Relaxed crystal structures

MgZnS2 (P63mc), relaxed in r2SCAN:
{"group": "P6_3mc", "cell": {"a": 3.786, "c": 12.449}, "sites": [["Zn", "2a", 0, 0, 0], ["S", "2a", 0, 0, 0.181], ["Mg", "2b", "1/3", "2/3", 0.2662], ["S", "2b", "1/3", "2/3", 0.9204]]}

ZnBeSe2 (P63mc), relaxed in r2SCAN:
{"group": "P6_3mc", "cell": {"a": 3.823, "c": 12.622}, "sites": [["Zn", "2a", 0, 0, 0], ["Se", "2a", 0, 0, 0.1928], ["Be", "2b", "1/3", "2/3", 0.2479], ["Se", "2b", "1/3", "2/3", 0.4248]]}

ZnGeS2 (P63mc), relaxed in r2SCAN:
{"group": "P6_3mc", "cell": {"a": 3.783, "c": 13.347}, "sites": [["Zn", "2a", 0, 0, 0], ["S", "2a", 0, 0, 0.1786], ["Ge", "2b", "1/3", "2/3", 0.2733], ["S", "2b", "1/3", "2/3", 0.9411]]}

ScZnAsS (P63mc), relaxed in r2SCAN:
{"group": "P6_3mc", "cell": {"a": 3.896, "c": 12.501}, "sites": [["Zn", "2a", 0, 0, 0], ["S", "2a", 0, 0, 0.1853], ["Sc", "2b", "1/3", "2/3", 0.2897], ["As", "2b", "1/3", "2/3", 0.9209]]}

Zn2SeS (P63mc), relaxed in r2SCAN:
{"group": "P6_3mc", "cell": {"a": 3.905, "c": 12.798}, "sites": [["Zn", "2a", 0, 0, 0], ["S", "2a", 0, 0, 0.182], ["Zn", "2b", "1/3", "2/3", 0.2388], ["Se", "2b", "1/3", "2/3", 0.4309]]}
